Relaxed structures from a DFT study of GaMe3 adsorbed on bare Ge(100), with buckled dimers (p(2×2))

They can include metastable forms and reference structures, such as a clean host or a free molecule. Learned potentials proposed many of the starting structures, and made any amorphous part.

A slab (Ge56H16), relaxed in r2SCAN+rVV10 with the first 32 atoms held:
72
Lattice="11.3135 0 0 0 11.3135 0 0 0 27" pbc="T T F"
H 3.683 0.842 5.007
H 9.322 0.855 5
H 4.815 1.974 5.007
H 10.459 1.992 5
H 0.855 3.665 5
H 6.498 3.683 5.007
H 1.992 4.802 5
H 7.63 4.815 5.007
H 3.665 6.511 5
H 9.34 6.498 5.007
H 4.802 7.649 5
H 10.472 7.63 5.007
H 0.842 9.34 5.007
H 6.511 9.322 5
H 1.974 10.472 5.007
H 7.649 10.459 5
Ge 2.828 0 5.938
Ge 8.485 0 5.938
Ge 0 2.828 5.938
Ge 5.657 2.828 5.938
Ge 2.828 5.657 5.938
Ge 8.485 5.657 5.938
Ge 0 8.485 5.938
Ge 5.657 8.485 5.938
Ge 1.414 1.414 7.353
Ge 7.071 1.414 7.353
Ge 4.243 4.243 7.353
Ge 9.899 4.243 7.353
Ge 1.414 7.071 7.353
Ge 7.071 7.071 7.353
Ge 4.243 9.899 7.353
Ge 9.899 9.899 7.353
Ge 11.3 0.02 8.758
Ge 8.521 2.794 8.761
Ge 2.784 2.873 8.763
Ge 0.018 5.638 8.763
Ge 5.637 5.671 8.758
Ge 2.863 8.449 8.761
Ge 8.456 8.514 8.757
Ge 5.663 11.307 8.765
Ge 4.218 1.439 10.092
Ge 7.08 4.234 10.079
Ge 9.89 7.08 10.089
Ge 1.423 9.89 10.079
Ge 7.063 9.907 10.245
Ge 9.931 1.417 10.263
Ge 1.401 4.255 10.28
Ge 4.239 7.039 10.264
Ge 5.67 2.823 11.473
Ge 8.537 5.596 11.464
Ge 0.06 8.433 11.464
Ge 2.834 11.3 11.473
Ge 8.477 0.012 11.689
Ge 5.645 8.493 11.689
Ge 11.299 2.848 11.755
Ge 2.809 5.671 11.756
Ge 7.112 7.005 13.033
Ge 9.965 9.858 13.033
Ge 1.58 1.455 13.062
Ge 7.118 1.558 13.067
Ge 4.202 4.076 13.062
Ge 9.818 4.31 13.115
Ge 1.346 7.152 13.115
Ge 4.098 9.852 13.067
Ge 4.975 0.681 13.835
Ge 9.325 7.644 13.844
Ge 6.377 4.835 13.857
Ge 0.821 10.593 13.857
Ge 10.98 5.99 14.609
Ge 3.289 2.368 14.67
Ge 8.13 3.233 14.661
Ge 2.424 8.84 14.661

The free adsorbate (C3GaH9), relaxed in r2SCAN+rVV10:
13
C3GaH9
Ga 0.004 0.002 0.001
C 0.641 1.749 -0.621
H 0.591 2.464 0.206
H 0.047 2.149 -1.442
H 1.687 1.702 -0.931
C 1.132 -1.108 1.158
H 2.08 -0.635 1.414
H 1.346 -2.06 0.664
H 0.604 -1.351 2.083
C -1.769 -0.638 -0.535
H -2.517 0.152 -0.44
H -1.747 -0.92 -1.592
H -2.099 -1.506 0.035
